Relaxed point defects in Mg2HgZn2Se5 (I-4m2)

Each is one defect in a periodic cell, named by the atoms that it adds and removes. Nearby atoms may have rearranged, and its site needn't be the most stable one. Unless it was free, the lattice is the bulk crystal's, which may come from another functional.

One interstitial Hg atom (Hg10Mg18Se45Zn18, charge +2), relaxed in r2SCAN+rVV10:
91
Lattice="12.3724 0 0 0 12.3724 0 6.1862 6.1862 14.7495" pbc="T T T"
Hg 0.048 0.054 0.03
Hg 4.076 0.055 0.028
Hg 0.05 4.076 0.032
Hg 4.074 4.076 0.033
Hg 3.911 8.249 0.295
Hg 0.22 8.25 0.294
Hg 8.241 8.247 1.5
Se 4.111 2.062 1.717
Se 8.245 2.061 1.679
Se 12.384 2.063 1.717
Se 4.121 6.107 1.737
Se 12.385 6.108 1.737
Se 4.12 10.392 1.734
Se 12.382 10.391 1.738
Se 8.251 5.828 1.795
Se 8.249 10.67 1.802
Zn 6.168 2.07 3.034
Zn 10.324 2.068 3.03
Zn 2.062 2.055 3.076
Zn 6.132 6.096 3.132
Zn 10.373 6.095 3.133
Zn 2.068 6.157 3.099
Zn 2.067 10.35 3.097
Zn 6.127 10.402 3.137
Zn 10.373 10.398 3.137
Se 2.061 4.102 4.43
Se 6.178 8.247 4.358
Se 10.318 8.246 4.358
Se 2.062 8.253 4.382
Se 2.061 12.392 4.44
Se 6.156 4.067 4.462
Se 10.338 4.065 4.46
Se 6.157 12.438 4.457
Se 10.337 12.436 4.455
Mg 8.247 4.107 5.916
Mg 4.111 8.247 5.902
Mg 8.248 8.248 5.861
Mg 12.384 8.247 5.902
Mg 8.247 12.389 5.913
Mg 4.094 4.099 5.958
Mg 12.398 4.1 5.957
Mg 4.099 12.393 5.96
Mg 12.393 12.393 5.959
Se 8.246 6.2 7.344
Se 8.248 10.296 7.343
Se 4.113 6.19 7.404
Se 12.378 6.19 7.405
Se 4.113 10.301 7.405
Se 12.377 10.302 7.406
Se 8.248 14.433 7.404
Se 4.109 14.433 7.469
Se 12.385 14.433 7.468
Mg 6.204 6.207 8.85
Mg 6.205 10.28 8.849
Mg 10.287 6.21 8.852
Mg 14.433 6.195 8.911
Mg 10.287 10.281 8.853
Mg 14.432 10.296 8.911
Mg 6.204 14.431 8.896
Mg 10.291 14.432 8.895
Mg 14.432 14.43 8.951
Se 6.251 12.339 10.347
Se 10.244 12.341 10.35
Se 6.252 16.522 10.35
Se 6.208 8.244 10.374
Se 10.289 8.245 10.381
Se 14.44 8.246 10.43
Se 10.245 16.523 10.351
Se 14.43 12.36 10.457
Se 14.432 16.501 10.455
Zn 8.245 8.245 11.74
Zn 12.343 8.249 11.712
Zn 16.537 8.247 11.715
Zn 12.273 12.306 11.678
Zn 16.592 12.304 11.669
Zn 12.277 16.555 11.674
Zn 16.591 16.551 11.669
Zn 8.247 12.349 11.78
Zn 8.249 16.507 11.783
Se 12.014 14.432 13.011
Se 16.858 14.428 13.007
Se 8.248 6.195 13.096
Se 12.295 6.194 13.072
Se 16.576 6.189 13.072
Se 8.249 10.295 13.098
Se 12.292 10.3 13.078
Se 16.576 10.301 13.076
Se 8.251 14.428 13.133
Hg 14.436 14.421 13.318
Hg 14.435 6.403 14.519
Hg 14.433 10.094 14.518

One interstitial Hg atom (Hg10Mg18Se45Zn18, charge +1, atomic moments summing to 0.7 μB), loosely relaxed in r2SCAN+rVV10:
91
Lattice="12.3724 0 0 0 12.3724 0 6.1862 6.1862 14.7495" pbc="T T T"
Hg 0.035 0.041 0.034
Hg 4.09 0.034 0.028
Hg 0.043 4.084 0.043
Hg 4.076 4.088 0.043
Hg 0.076 8.253 0.182
Hg 4.05 8.25 0.186
Hg 8.23 8.25 1.357
Se 4.112 2.058 1.716
Se 8.239 2.062 1.675
Se 12.37 2.06 1.722
Se 4.13 6.134 1.728
Se 12.385 6.136 1.723
Se 4.128 10.366 1.724
Se 12.378 10.365 1.722
Se 8.257 5.782 1.962
Se 8.252 10.717 1.954
Zn 6.176 2.069 3.038
Zn 10.297 2.069 3.039
Zn 2.059 2.052 3.071
Zn 2.069 6.163 3.079
Zn 2.066 10.342 3.07
Zn 6.123 6.067 3.161
Zn 10.397 6.076 3.151
Zn 6.12 10.409 3.157
Zn 10.387 10.403 3.151
Se 2.062 4.106 4.425
Se 6.164 8.242 4.356
Se 10.341 8.243 4.356
Se 2.066 8.252 4.374
Se 2.06 12.384 4.433
Se 6.131 4.041 4.501
Se 10.368 4.047 4.496
Se 6.131 12.448 4.487
Se 10.364 12.446 4.484
Mg 8.252 8.248 5.809
Mg 8.25 4.101 5.91
Mg 4.111 8.249 5.89
Mg 12.392 8.25 5.89
Mg 8.248 12.392 5.899
Mg 4.073 4.094 5.984
Mg 12.422 4.095 5.984
Mg 4.082 12.398 5.982
Mg 12.41 12.399 5.982
Se 8.25 6.217 7.313
Se 8.249 10.281 7.311
Se 4.11 6.204 7.407
Se 12.39 6.204 7.407
Se 4.11 10.293 7.408
Se 12.388 10.294 7.407
Se 8.244 14.43 7.406
Se 4.092 14.432 7.498
Se 12.4 14.433 7.499
Mg 6.217 6.228 8.83
Mg 10.283 6.234 8.831
Mg 6.219 10.265 8.83
Mg 10.28 10.261 8.83
Mg 14.437 6.214 8.921
Mg 14.435 10.296 8.92
Mg 6.204 14.433 8.909
Mg 10.284 14.434 8.905
Mg 14.433 14.437 9.001
Se 6.258 12.315 10.322
Se 10.227 12.315 10.317
Se 6.26 16.55 10.322
Se 10.227 16.552 10.317
Se 6.213 8.246 10.383
Se 10.295 8.248 10.388
Se 14.441 8.256 10.44
Se 14.429 16.53 10.449
Se 14.428 12.348 10.453
Zn 16.589 16.578 11.649
Zn 12.351 8.26 11.733
Zn 16.537 8.259 11.731
Zn 12.259 12.288 11.653
Zn 16.59 12.286 11.653
Zn 12.261 16.577 11.65
Zn 8.252 8.231 11.758
Zn 8.245 12.356 11.774
Zn 8.246 16.477 11.778
Se 11.966 14.435 12.84
Se 16.901 14.434 12.84
Se 8.246 6.173 13.101
Se 12.317 6.195 13.082
Se 16.554 6.196 13.083
Se 8.246 10.293 13.099
Se 12.31 10.31 13.094
Se 16.555 10.308 13.095
Se 8.25 14.42 13.137
Hg 14.435 14.419 13.434
Hg 14.436 6.27 14.614
Hg 14.432 10.228 14.623

One interstitial Zn atom (Hg9Mg18Se45Zn19, charge +2), relaxed in r2SCAN+rVV10:
91
Lattice="12.3724 0 0 0 12.3724 0 6.1862 6.1862 14.7495" pbc="T T T"
Hg 0.053 0.02 0.025
Hg 4.072 0.018 0.027
Hg 0.05 4.113 0.026
Hg 4.073 4.111 0.029
Hg 0.062 8.246 0.039
Hg 4.065 8.248 0.041
Se 8.252 6.151 1.627
Se 8.252 10.368 1.622
Se 4.111 2.067 1.689
Se 8.255 2.081 1.704
Se 12.385 2.068 1.682
Se 4.1 6.182 1.683
Se 12.395 6.182 1.681
Se 4.1 10.318 1.681
Se 12.399 10.318 1.674
Zn 8.248 8.262 2.814
Zn 2.058 2.076 3.039
Zn 6.152 2.077 3.014
Zn 10.357 2.076 3.021
Zn 6.132 6.047 2.987
Zn 10.37 6.052 2.996
Zn 6.13 10.458 2.983
Zn 10.376 10.458 2.983
Zn 2.06 6.163 3.056
Zn 2.059 10.336 3.055
Se 6.241 8.253 4.336
Se 10.257 8.256 4.338
Se 2.063 4.122 4.399
Se 6.188 4.098 4.41
Se 10.311 4.099 4.413
Se 2.064 8.251 4.372
Se 2.063 12.39 4.388
Se 6.188 12.416 4.399
Se 10.31 12.414 4.401
Mg 4.112 4.122 5.911
Mg 8.248 4.113 5.914
Mg 12.387 4.122 5.91
Mg 4.09 8.257 5.911
Mg 12.409 8.257 5.91
Mg 4.111 12.392 5.904
Mg 8.248 12.399 5.908
Mg 12.386 12.392 5.904
Mg 8.247 8.255 6.022
Se 4.129 6.201 7.384
Se 8.246 6.166 7.411
Se 12.362 6.201 7.382
Se 4.129 10.314 7.382
Se 8.246 10.346 7.409
Se 12.362 10.315 7.38
Se 4.124 14.442 7.408
Se 8.248 14.441 7.41
Se 12.372 14.442 7.407
Mg 6.178 6.184 8.906
Mg 10.314 6.187 8.904
Mg 14.431 6.208 8.893
Mg 6.178 10.327 8.906
Mg 10.314 10.325 8.905
Mg 14.431 10.313 8.892
Mg 6.184 14.443 8.906
Mg 10.311 14.443 8.903
Mg 14.433 14.446 8.904
Se 6.2 8.255 10.383
Se 10.296 8.255 10.385
Se 14.438 8.261 10.414
Se 6.186 12.382 10.407
Se 10.301 12.382 10.402
Se 14.427 12.378 10.403
Se 6.185 16.504 10.408
Se 10.302 16.504 10.402
Se 14.427 16.515 10.403
Zn 8.248 8.252 11.749
Zn 12.348 8.265 11.723
Zn 16.526 8.262 11.727
Zn 12.363 12.386 11.729
Zn 16.488 12.386 11.73
Zn 12.364 16.514 11.729
Zn 16.487 16.514 11.73
Zn 8.246 12.37 11.755
Zn 8.246 16.501 11.753
Se 8.25 6.192 13.082
Se 12.307 6.2 13.08
Se 16.561 6.197 13.083
Se 8.249 10.311 13.086
Se 12.308 10.328 13.082
Se 16.56 10.327 13.082
Se 8.251 14.437 13.088
Se 12.279 14.449 13.075
Se 16.59 14.449 13.075
Hg 14.433 6.505 14.522
Hg 14.434 10.037 14.521
Hg 14.434 14.45 14.471

Se in place of one Mg atom (Hg9Mg17Se46Zn18, charge +2), relaxed in r2SCAN+rVV10:
90
Lattice="12.3724 0 0 0 12.3724 0 6.1862 6.1862 14.7495" pbc="T T T"
Hg 4.113 4.124 0.017
Hg 8.26 4.123 0.023
Hg 4.112 8.254 0.017
Hg 8.26 8.258 0.025
Se 12.378 2.066 1.603
Se 12.382 10.313 1.607
Se 4.122 2.034 1.683
Se 8.256 2.033 1.691
Se 4.132 6.187 1.661
Se 8.247 6.188 1.667
Se 12.378 6.189 1.659
Se 4.124 10.342 1.681
Se 8.262 10.348 1.686
Zn 2.035 2.191 2.917
Zn 10.352 2.191 2.917
Zn 2.042 10.18 2.919
Zn 10.353 10.17 2.915
Zn 6.185 2.082 3.022
Zn 2.075 6.184 2.97
Zn 6.188 6.187 2.999
Zn 10.312 6.185 2.969
Zn 6.191 10.295 3.014
Se 2.042 12.372 4.289
Se 10.34 12.371 4.298
Se 2.071 4.142 4.368
Se 6.185 4.134 4.362
Se 10.299 4.142 4.367
Se 2.076 8.228 4.366
Se 6.187 8.245 4.359
Se 10.299 8.226 4.369
Se 6.189 12.373 4.359
Mg 12.37 4.203 5.811
Mg 12.374 8.17 5.806
Mg 4.139 4.142 5.874
Mg 8.229 4.141 5.875
Mg 4.143 8.234 5.873
Mg 8.23 8.233 5.874
Mg 4.158 12.375 5.906
Mg 8.214 12.374 5.912
Se 12.37 12.369 5.851
Se 4.124 6.188 7.38
Se 8.245 6.187 7.382
Se 12.371 6.189 7.396
Se 12.365 10.248 7.409
Se 4.115 10.309 7.363
Se 8.248 10.307 7.366
Se 4.113 14.439 7.364
Se 8.246 14.44 7.368
Se 12.363 14.497 7.413
Mg 6.183 6.184 8.888
Mg 10.292 6.186 8.888
Mg 14.449 6.186 8.888
Mg 6.18 10.317 8.885
Mg 14.512 10.328 8.945
Mg 6.178 14.427 8.888
Mg 14.509 14.419 8.946
Mg 10.223 10.327 8.951
Mg 10.221 14.421 8.952
Se 10.325 8.247 10.389
Se 14.412 8.248 10.384
Se 6.179 8.255 10.377
Se 6.185 12.371 10.396
Se 10.328 12.373 10.427
Se 14.416 12.373 10.423
Se 6.177 16.489 10.382
Se 10.321 16.499 10.392
Se 14.415 16.496 10.387
Zn 8.237 8.26 11.729
Zn 16.492 8.259 11.73
Zn 8.235 16.487 11.737
Zn 16.492 16.484 11.741
Zn 12.371 8.25 11.771
Zn 8.242 12.362 11.765
Zn 12.374 12.369 11.822
Zn 16.501 12.365 11.765
Zn 12.37 16.477 11.769
Se 8.263 6.191 13.053
Se 12.372 6.179 13.087
Se 16.481 6.189 13.053
Se 8.262 10.3 13.088
Se 12.374 10.292 13.126
Se 16.479 10.302 13.087
Se 8.264 14.435 13.081
Se 12.375 14.443 13.13
Se 16.478 14.434 13.085
Hg 6.186 6.191 14.665
Hg 10.302 6.191 14.719
Hg 14.441 6.197 14.716
Hg 6.183 10.36 14.699
Hg 6.186 14.398 14.698

Se in place of one Mg atom (Hg9Mg17Se46Zn18, charge -2), relaxed in r2SCAN+rVV10:
90
Lattice="12.3724 0 0 0 12.3724 0 6.1862 6.1862 14.7495" pbc="T T T"
Hg 0.039 4.15 0.017
Hg 0.057 8.319 0.027
Hg 4.136 8.313 0.006
Hg 12.406 12.355 0.108
Se 4.155 2.101 1.637
Se 8.266 2.07 1.638
Se 8.195 6.17 1.617
Se 8.186 10.312 1.629
Se 12.418 2.101 1.663
Se 4.088 6.227 1.653
Se 12.365 6.215 1.659
Se 12.363 10.302 1.736
Se 4.085 10.351 1.674
Zn 2.122 2.017 3.048
Zn 10.346 2.025 3
Zn 6.211 2.065 2.985
Zn 10.267 6.141 2.961
Zn 2.036 6.236 3.045
Zn 6.149 6.202 2.991
Zn 6.15 10.35 3.003
Zn 10.229 10.33 3.02
Zn 2.061 10.456 3.116
Se 10.305 4.103 4.329
Se 2.069 4.153 4.34
Se 10.214 8.188 4.278
Se 10.289 12.366 4.31
Se 6.181 4.141 4.352
Se 2.013 8.308 4.38
Se 6.119 8.265 4.35
Se 6.174 12.402 4.369
Se 1.952 12.453 4.431
Mg 8.259 4.104 5.848
Mg 8.201 8.238 5.834
Mg 12.253 8.434 5.837
Mg 8.29 12.341 5.839
Mg 4.042 12.46 5.807
Mg 12.374 4.015 5.88
Mg 4.107 4.176 5.858
Mg 4.057 8.317 5.888
Se 11.725 10.958 6.373
Se 12.299 6.16 7.238
Se 12.42 14.359 7.309
Se 4.081 6.244 7.375
Se 8.201 6.176 7.353
Se 8.17 10.274 7.359
Se 4.197 10.402 7.36
Se 8.272 14.42 7.358
Se 4.153 14.498 7.369
Se 12.756 9.553 8.143
Mg 10.391 10.392 8.637
Mg 10.309 6.227 8.825
Mg 14.32 6.307 8.808
Mg 10.424 14.469 8.779
Mg 14.387 14.537 8.799
Mg 6.15 6.206 8.871
Mg 6.204 10.321 8.906
Mg 6.214 14.449 8.85
Mg 14.806 10.408 9.161
Se 10.238 8.301 10.337
Se 10.325 12.385 10.301
Se 10.299 16.525 10.339
Se 14.427 16.594 10.344
Se 6.174 8.25 10.411
Se 6.195 12.402 10.393
Se 6.179 16.51 10.374
Se 14.544 8.216 10.535
Se 14.493 12.539 10.451
Zn 8.261 8.226 11.748
Zn 12.325 8.297 11.662
Zn 8.297 12.384 11.697
Zn 12.354 12.399 11.689
Zn 8.261 16.513 11.722
Zn 12.364 16.535 11.693
Zn 16.471 16.523 11.721
Zn 16.539 12.447 11.81
Zn 16.569 8.2 11.884
Se 12.341 6.232 13.035
Se 12.348 10.345 13.034
Se 12.349 14.471 13.043
Se 8.229 6.177 13.101
Se 8.253 10.328 13.055
Se 16.521 10.347 13.104
Se 8.266 14.445 13.059
Se 16.523 14.5 13.127
Se 16.535 6.139 13.169
Hg 10.315 6.211 14.747
Hg 14.378 6.199 14.723
Hg 14.396 10.287 14.7
Hg 10.302 10.351 14.739
Hg 14.399 14.438 14.724

Se in place of one Mg atom (Hg9Mg17Se46Zn18, charge +1, atomic moments summing to 0.6 μB), relaxed in r2SCAN+rVV10:
90
Lattice="12.3724 0 0 0 12.3724 0 6.1862 6.1862 14.7495" pbc="T T T"
Hg 4.124 4.137 0.012
Hg 8.249 4.138 0.013
Se 12.375 2.094 1.619
Se 4.14 10.312 1.649
Se 12.372 10.304 1.633
Se 4.131 2.054 1.671
Se 8.239 2.054 1.675
Se 4.123 6.19 1.678
Se 8.253 6.19 1.681
Se 12.377 6.199 1.673
Se 8.226 10.316 1.651
Zn 2.05 2.223 2.926
Zn 10.327 2.225 2.923
Zn 2.068 10.217 2.919
Zn 10.303 10.217 2.916
Zn 6.182 2.086 3.027
Zn 2.064 6.206 3.007
Zn 6.186 6.198 3.009
Zn 10.319 6.207 3.004
Zn 6.182 10.306 3.013
Se 2.12 12.392 4.219
Se 10.252 12.392 4.217
Se 6.188 4.142 4.373
Se 2.064 4.161 4.388
Se 10.312 4.162 4.387
Se 2.063 8.258 4.381
Se 6.187 8.255 4.372
Se 10.311 8.259 4.38
Se 6.186 12.379 4.368
Se 12.37 11.968 5.548
Mg 4.136 4.14 5.884
Mg 8.24 4.14 5.883
Mg 12.374 4.1 5.887
Mg 4.132 8.245 5.879
Mg 8.241 8.246 5.879
Mg 12.373 8.189 5.87
Mg 4.141 12.39 5.909
Mg 8.229 12.391 5.91
Se 4.122 6.195 7.388
Se 8.246 6.196 7.387
Se 12.37 6.157 7.393
Se 4.113 10.318 7.37
Se 8.25 10.319 7.371
Se 4.118 14.447 7.381
Se 8.252 14.448 7.381
Se 12.371 14.425 7.397
Se 12.367 10.171 7.519
Mg 6.184 6.191 8.893
Mg 10.306 6.186 8.892
Mg 14.434 6.184 8.892
Mg 6.181 10.322 8.88
Mg 6.184 14.437 8.889
Mg 10.308 14.436 8.896
Mg 14.434 14.433 8.895
Mg 10.235 10.326 8.959
Mg 14.5 10.323 8.958
Se 10.312 8.241 10.404
Se 14.433 8.239 10.405
Se 6.182 8.262 10.384
Se 6.184 12.376 10.39
Se 10.311 12.391 10.415
Se 14.432 12.388 10.414
Se 6.182 16.498 10.39
Se 10.311 16.499 10.395
Se 14.429 16.497 10.394
Zn 8.238 8.258 11.745
Zn 8.244 16.495 11.744
Zn 16.493 16.491 11.745
Zn 12.373 8.245 11.764
Zn 16.502 8.25 11.752
Zn 8.243 12.384 11.752
Zn 12.372 12.358 11.774
Zn 16.499 12.379 11.755
Zn 12.371 16.493 11.752
Se 8.248 6.193 13.074
Se 12.371 6.184 13.092
Se 16.5 6.185 13.078
Se 8.263 10.319 13.083
Se 12.373 10.299 13.107
Se 16.483 10.314 13.084
Se 8.256 14.441 13.089
Se 12.373 14.433 13.089
Se 16.487 14.438 13.089
Hg 6.191 6.185 14.724
Hg 10.301 6.189 14.73
Hg 14.443 6.194 14.726
Hg 6.187 10.376 14.703
Hg 6.185 14.41 14.715
Hg 10.318 14.417 14.744
Hg 14.427 14.417 14.748

Se in place of one Mg atom (Hg9Mg17Se46Zn18, charge -1, atomic moments summing to 0.6 μB), relaxed in r2SCAN+rVV10:
90
Lattice="12.3724 0 0 0 12.3724 0 6.1862 6.1862 14.7495" pbc="T T T"
Hg 4.134 0.025 0.002
Hg 4.125 4.128 0.026
Hg 0.03 8.273 0.016
Hg 4.133 8.282 0.019
Hg 12.38 12.352 0.074
Se 8.215 6.169 1.641
Se 8.166 10.287 1.603
Se 4.114 2.07 1.685
Se 8.237 2.082 1.653
Se 12.404 2.097 1.651
Se 4.108 6.203 1.67
Se 12.36 6.197 1.671
Se 4.099 10.34 1.672
Se 12.358 10.292 1.7
Zn 10.223 10.277 2.93
Zn 6.184 2.068 3.011
Zn 10.336 2.106 2.961
Zn 10.276 6.144 2.99
Zn 2.044 6.206 3.029
Zn 6.17 6.198 3.011
Zn 6.155 10.334 3.014
Zn 2.057 2.049 3.066
Zn 2.056 10.379 3.055
Se 10.206 12.365 4.182
Se 10.231 8.218 4.296
Se 2.064 4.148 4.368
Se 6.184 4.137 4.37
Se 10.315 4.117 4.364
Se 2.058 8.279 4.362
Se 6.154 8.263 4.371
Se 1.982 12.389 4.404
Se 6.163 12.388 4.385
Mg 12.305 8.445 5.772
Mg 8.282 12.388 5.842
Mg 4.116 4.146 5.876
Mg 8.255 4.12 5.864
Mg 12.38 4.068 5.919
Mg 8.226 8.239 5.857
Mg 4.092 8.273 5.886
Se 11.974 11.235 5.901
Mg 4.054 12.423 5.861
Se 12.338 6.232 7.256
Se 12.41 14.409 7.344
Se 4.103 6.214 7.385
Se 8.221 6.188 7.371
Se 8.313 10.313 7.358
Se 4.186 10.351 7.376
Se 8.27 14.437 7.37
Se 4.141 14.469 7.391
Se 12.525 9.84 7.916
Mg 10.334 6.208 8.821
Mg 14.354 6.255 8.823
Mg 10.409 14.484 8.804
Mg 14.383 14.523 8.835
Mg 6.167 6.2 8.887
Mg 6.254 10.328 8.868
Mg 6.21 14.448 8.869
Mg 10.286 10.323 8.977
Mg 14.68 10.381 9.078
Se 10.271 8.215 10.419
Se 6.192 8.267 10.393
Se 6.2 12.386 10.385
Se 10.3 12.435 10.369
Se 14.468 12.491 10.434
Se 6.182 16.508 10.386
Se 10.296 16.53 10.357
Se 14.43 16.575 10.375
Se 14.484 8.239 10.459
Zn 12.36 8.267 11.732
Zn 8.26 12.401 11.745
Zn 12.358 12.394 11.716
Zn 8.254 16.518 11.735
Zn 12.357 16.523 11.709
Zn 16.483 16.528 11.738
Zn 8.238 8.227 11.78
Zn 16.532 8.235 11.808
Zn 16.524 12.42 11.778
Se 8.23 6.179 13.116
Se 12.363 6.206 13.072
Se 16.523 6.182 13.13
Se 8.269 10.326 13.073
Se 12.346 10.336 13.058
Se 16.512 10.337 13.092
Se 8.258 14.457 13.083
Se 12.344 14.459 13.055
Se 16.516 14.477 13.103
Hg 14.419 6.202 14.747
Hg 6.219 10.34 14.744
Hg 14.41 10.301 14.709
Hg 14.404 14.402 14.705

Se in place of one Hg atom (Hg8Mg18Se46Zn18, charge +2), relaxed in r2SCAN+rVV10:
90
Lattice="12.3724 0 0 0 12.3724 0 6.1862 6.1862 14.7495" pbc="T T T"
Hg 4.16 4.155 0
Hg 8.213 4.161 0.003
Hg 4.161 8.216 0.003
Hg 8.215 8.219 0.002
Hg 4.235 12.369 0.088
Hg 8.116 12.37 0.099
Se 12.373 2.041 1.592
Se 12.376 10.317 1.594
Se 4.128 2.086 1.662
Se 8.231 2.09 1.666
Se 4.137 6.183 1.669
Se 8.238 6.188 1.676
Se 12.372 6.182 1.676
Se 4.132 10.283 1.662
Se 8.236 10.282 1.67
Zn 2.113 2.017 3.026
Zn 10.258 2.021 3.019
Zn 6.176 2.07 3.035
Zn 2.087 6.184 2.99
Zn 6.184 6.192 3.024
Zn 10.289 6.185 3.001
Zn 2.114 10.334 3.025
Zn 6.179 10.318 3.036
Zn 10.269 10.337 3.017
Se 2.034 4.104 4.319
Se 10.341 4.103 4.322
Se 2.035 8.257 4.326
Se 10.342 8.263 4.328
Se 6.186 4.129 4.365
Se 6.188 8.255 4.365
Se 2.045 12.362 4.383
Se 6.187 12.379 4.373
Se 10.332 12.366 4.377
Mg 4.108 4.112 5.846
Mg 8.265 4.113 5.848
Mg 4.111 8.258 5.849
Mg 8.265 8.259 5.848
Mg 12.374 4.116 5.88
Mg 12.375 8.255 5.883
Mg 4.128 12.373 5.891
Mg 8.248 12.373 5.887
Mg 12.373 12.372 5.935
Se 4.104 6.184 7.338
Se 8.266 6.185 7.339
Se 12.372 6.185 7.375
Se 4.112 10.3 7.374
Se 8.256 10.301 7.373
Se 12.373 10.292 7.411
Se 4.113 14.445 7.375
Se 8.259 14.444 7.374
Se 12.374 14.453 7.41
Mg 6.185 6.187 8.813
Mg 10.301 6.183 8.867
Mg 14.441 6.186 8.868
Mg 6.184 10.314 8.859
Mg 10.298 10.293 8.898
Mg 14.444 10.294 8.902
Mg 6.186 14.428 8.859
Mg 10.3 14.448 8.9
Mg 14.445 14.452 8.904
Se 6.192 8.231 10.37
Se 10.293 8.218 10.422
Se 14.455 8.219 10.428
Se 6.176 12.372 10.38
Se 10.302 12.37 10.382
Se 14.423 12.373 10.384
Se 6.193 16.515 10.365
Se 10.298 16.523 10.425
Se 14.453 16.528 10.43
Zn 8.219 8.3 11.73
Zn 12.371 8.27 11.748
Zn 16.538 8.31 11.728
Zn 8.24 12.376 11.714
Zn 12.361 12.375 11.726
Zn 16.482 12.382 11.714
Zn 8.221 16.437 11.724
Zn 16.54 16.445 11.722
Zn 12.373 16.471 11.758
Se 12.369 6.188 13.073
Se 8.277 10.323 13.084
Se 12.373 10.32 13.074
Se 16.47 10.329 13.086
Se 8.279 14.423 13.087
Se 12.373 14.423 13.081
Se 16.47 14.43 13.086
Se 8.228 6.181 13.152
Se 16.514 6.189 13.159
Se 6.182 6.182 14.741
Hg 6.189 10.428 14.655
Hg 6.187 14.307 14.654

Se in place of one Hg atom (Hg8Mg18Se46Zn18, charge +1, atomic moments summing to 0.7 μB), relaxed in r2SCAN+rVV10:
90
Lattice="12.3724 0 0 0 12.3724 0 6.1862 6.1862 14.7495" pbc="T T T"
Hg 12.37 4.042 0.103
Hg 12.379 8.342 0.102
Hg 4.222 12.367 0.117
Hg 8.133 12.373 0.124
Se 12.38 6.191 1.649
Se 12.358 1.978 1.724
Se 4.099 2.094 1.669
Se 8.248 2.102 1.671
Se 4.12 6.184 1.677
Se 8.257 6.189 1.675
Se 4.119 10.271 1.672
Se 8.281 10.275 1.671
Se 12.387 10.414 1.693
Zn 2.054 2.038 3.046
Zn 6.171 2.068 3.008
Zn 10.29 2.051 3.048
Zn 2.049 6.185 3.006
Zn 6.191 6.186 3.002
Zn 10.334 6.189 2.997
Zn 2.066 10.327 3.038
Zn 6.204 10.306 2.998
Zn 10.338 10.329 3.037
Se 2.051 4.121 4.36
Se 6.181 4.126 4.36
Se 10.312 4.132 4.362
Se 2.063 8.249 4.361
Se 10.328 8.249 4.359
Se 6.195 8.251 4.357
Se 2.072 12.369 4.405
Se 6.188 12.371 4.35
Se 10.304 12.374 4.401
Mg 4.116 4.119 5.862
Mg 8.244 4.121 5.862
Mg 12.368 4.12 5.876
Mg 4.131 8.251 5.862
Mg 8.259 8.252 5.861
Mg 12.381 8.251 5.877
Mg 4.142 12.371 5.884
Mg 8.235 12.373 5.883
Mg 12.373 12.373 5.898
Se 4.117 6.184 7.364
Se 8.253 6.186 7.364
Se 12.371 6.184 7.38
Se 4.118 10.304 7.377
Se 8.252 10.305 7.376
Se 12.373 10.305 7.392
Se 4.116 14.439 7.377
Se 8.251 14.439 7.377
Se 12.372 14.439 7.394
Mg 6.185 6.185 8.846
Mg 10.305 6.179 8.87
Mg 14.436 6.188 8.868
Mg 6.184 10.323 8.859
Mg 10.308 10.31 8.885
Mg 14.435 10.325 8.887
Mg 6.183 14.413 8.859
Mg 10.306 14.42 8.887
Mg 14.435 14.43 8.889
Se 6.183 8.249 10.356
Se 10.308 8.236 10.396
Se 14.428 8.245 10.391
Se 6.185 12.368 10.384
Se 10.297 12.364 10.402
Se 14.442 12.377 10.408
Se 6.185 16.488 10.351
Se 10.309 16.496 10.399
Se 14.43 16.507 10.398
Zn 8.232 8.334 11.698
Zn 12.37 8.281 11.749
Zn 16.503 8.344 11.691
Zn 12.366 12.371 11.739
Zn 8.229 16.368 11.694
Zn 16.511 16.378 11.689
Zn 8.232 12.351 11.755
Zn 16.51 12.368 11.756
Zn 12.371 16.468 11.757
Se 8.27 6.166 12.996
Se 16.469 6.176 12.992
Se 12.37 6.19 13.08
Se 8.212 10.305 13.115
Se 12.37 10.319 13.091
Se 16.531 10.315 13.111
Se 8.217 14.403 13.114
Se 12.374 14.425 13.091
Se 16.535 14.417 13.116
Se 6.181 6.296 14.27
Hg 10.302 10.346 14.734
Hg 14.441 10.352 14.732
Hg 10.308 14.399 14.735
Hg 14.442 14.405 14.732
